Relaxed crystal structures

LaAg8Zn4 (I4/mmm), relaxed in r2SCAN:
{"group": "I4/mmm", "cell": {"a": 9.413, "c": 5.205}, "sites": [["La", "2a", 0, 0, 0], ["Ag", "8i", 0.3505, 0, 0], ["Ag", "8j", 0.28, 0.5, 0], ["Zn", "8f", 0.25, 0.25, 0.25]]}

LaCd9Zn2 (I41/amd), relaxed in r2SCAN:
{"group": "I4_1/amd", "origin": 1, "cell": {"a": 11.664, "c": 7.499}, "sites": [["La", "4a", 0, 0, 0], ["Cd", "4b", 0, 0, 0.5], ["Zn", "8d", 0, 0.25, 0.625], ["Cd", "32i", 0.1213, 0.1992, 0.3031]]}

LaMg11Zn (C2/m), relaxed in r2SCAN:
{"group": "C2/m", "cell": {"a": 5.774, "b": 14.479, "c": 7.799, "beta": 112.59}, "sites": [["La", "2a", 0, 0, 0], ["Mg", "8j", 0.1769, 0.1735, 0.357], ["Mg", "8j", 0.3817, 0.1049, 0.7803], ["Zn", "2c", 0, 0, 0.5], ["Mg", "2d", 0, 0.5, 0.5], ["Mg", "4e", 0.25, 0.25, 0]]}

LaAgCd10 (I41/amd), relaxed in r2SCAN:
{"group": "I4_1/amd", "origin": 1, "cell": {"a": 11.832, "c": 7.61}, "sites": [["La", "4a", 0, 0, 0], ["Ag", "4b", 0, 0, 0.5], ["Cd", "8d", 0, 0.25, 0.625], ["Cd", "32i", 0.1199, 0.2013, 0.2981]]}

LaAg8In4 (I4/mcm), relaxed in r2SCAN:
{"group": "I4/mcm", "cell": {"a": 9.248, "c": 13.019}, "sites": [["La", "4a", 0, 0, 0.25], ["Ag", "16k", 0.0526, 0.2066, 0], ["Ag", "16l", 0.6119, 0.1119, 0.1731], ["In", "16l", 0.1829, 0.6829, 0.1232]]}

LaAg8Sn4 (I4/mcm), relaxed in r2SCAN:
{"group": "I4/mcm", "cell": {"a": 9.197, "c": 13.295}, "sites": [["La", "4a", 0, 0, 0.25], ["Ag", "16k", 0.0537, 0.2075, 0], ["Ag", "16l", 0.6152, 0.1152, 0.1748], ["Sn", "16l", 0.18, 0.68, 0.1212]]}

LaAg6In6 (P4/nbm), relaxed in r2SCAN:
{"group": "P4/nbm", "origin": 1, "cell": {"a": 9.341, "c": 13.471}, "sites": [["La", "2a", 0, 0, 0], ["La", "2b", 0, 0, 0.5], ["Ag", "16n", 0.0613, 0.201, 0.7399], ["In", "8m", 0.6394, 0.1394, 0.9286], ["Ag", "8m", 0.611, 0.111, 0.5762], ["In", "8m", 0.1584, 0.6584, 0.8443], ["In", "8m", 0.1823, 0.6823, 0.618]]}

LaAg8Al4 (I4/mcm), relaxed in PBEsol:
{"group": "I4/mcm", "cell": {"a": 8.607, "c": 12.949}, "sites": [["La", "4a", 0, 0, 0.25], ["Ag", "16k", 0.0612, 0.2132, 0], ["Ag", "16l", 0.6363, 0.1363, 0.1886], ["Al", "16l", 0.163, 0.663, 0.1123]]}

LaAg8Ga4 (I4/mcm), relaxed in PBEsol:
{"group": "I4/mcm", "cell": {"a": 8.607, "c": 12.992}, "sites": [["La", "4a", 0, 0, 0.25], ["Ag", "16k", 0.0578, 0.2149, 0], ["Ag", "16l", 0.6331, 0.1331, 0.1869], ["Ga", "16l", 0.167, 0.667, 0.1143]]}

LaAg6Zn2In4 (Ibam), relaxed in r2SCAN:
{"group": "Ibam", "cell": {"a": 9.111, "b": 9.381, "c": 12.575}, "sites": [["La", "4a", 0, 0, 0.25], ["Zn", "8j", 0.0555, 0.214, 0], ["Ag", "8j", 0.8256, 0.0426, 0], ["Ag", "16k", 0.6135, 0.1066, 0.1647], ["In", "16k", 0.1837, 0.6848, 0.1253]]}

LaAg4Zn4In4 (I4/mcm), relaxed in r2SCAN:
{"group": "I4/mcm", "cell": {"a": 9.099, "c": 12.623}, "sites": [["La", "4a", 0, 0, 0.25], ["Ag", "16k", 0.0532, 0.2098, 0], ["Zn", "16l", 0.605, 0.105, 0.1686], ["In", "16l", 0.1857, 0.6857, 0.1291]]}

LaAg6Cd5 (I41/a), relaxed in r2SCAN:
{"group": "I4_1/a", "origin": 1, "cell": {"a": 11.446, "c": 7.602}, "sites": [["La", "4a", 0, 0, 0], ["Cd", "4b", 0, 0, 0.5], ["Ag", "8d", 0, 0.25, 0.625], ["Ag", "16f", 0.1224, 0.2059, 0.304], ["Cd", "16f", 0.8809, 0.2068, 0.2992]]}

LaAg8In3 (I41/amd), relaxed in r2SCAN:
{"group": "I4_1/amd", "origin": 1, "cell": {"a": 11.518, "c": 7.492}, "sites": [["La", "4a", 0, 0, 0], ["In", "4b", 0, 0, 0.5], ["In", "8d", 0, 0.25, 0.625], ["Ag", "32i", 0.1214, 0.2094, 0.3002]]}

LaAg4Cd8 (I4/mcm), relaxed in PBEsol:
{"group": "I4/mcm", "cell": {"a": 9.124, "c": 13.343}, "sites": [["La", "4a", 0, 0, 0.25], ["Cd", "16k", 0.0646, 0.2067, 0], ["Cd", "16l", 0.6292, 0.1292, 0.1839], ["Ag", "16l", 0.167, 0.667, 0.1124]]}

LaAg4Cd7 (I41/a), relaxed in PBEsol:
{"group": "I4_1/a", "origin": 1, "cell": {"a": 11.456, "c": 7.533}, "sites": [["La", "4a", 0, 0, 0], ["Cd", "4b", 0, 0, 0.5], ["Cd", "8d", 0, 0.25, 0.625], ["Ag", "16f", 0.1228, 0.2047, 0.3089], ["Cd", "16f", 0.8816, 0.2104, 0.2903]]}

LaAg4Cd7 (I41/a), relaxed in r2SCAN:
{"group": "I4_1/a", "origin": 1, "cell": {"a": 11.593, "c": 7.613}, "sites": [["La", "4a", 0, 0, 0], ["Cd", "4b", 0, 0, 0.5], ["Cd", "8d", 0, 0.25, 0.625], ["Ag", "16f", 0.1226, 0.2045, 0.3084], ["Cd", "16f", 0.8815, 0.2105, 0.2904]]}

LaAg4Cd7 (I-4), relaxed in r2SCAN:
{"group": "I-4", "cell": {"a": 11.612, "c": 7.571}, "sites": [["La", "2a", 0, 0, 0], ["La", "2c", 0, 0.5, 0.25], ["Cd", "2b", 0, 0, 0.5], ["Cd", "2d", 0, 0.5, 0.75], ["Ag", "8g", 0.0006, 0.2464, 0.6252], ["Ag", "8g", 0.123, 0.2059, 0.3019], ["Cd", "8g", 0.8829, 0.2047, 0.3017], ["Cd", "8g", 0.1211, 0.2966, 0.9497], ["Cd", "8g", 0.8767, 0.2968, 0.9433]]}
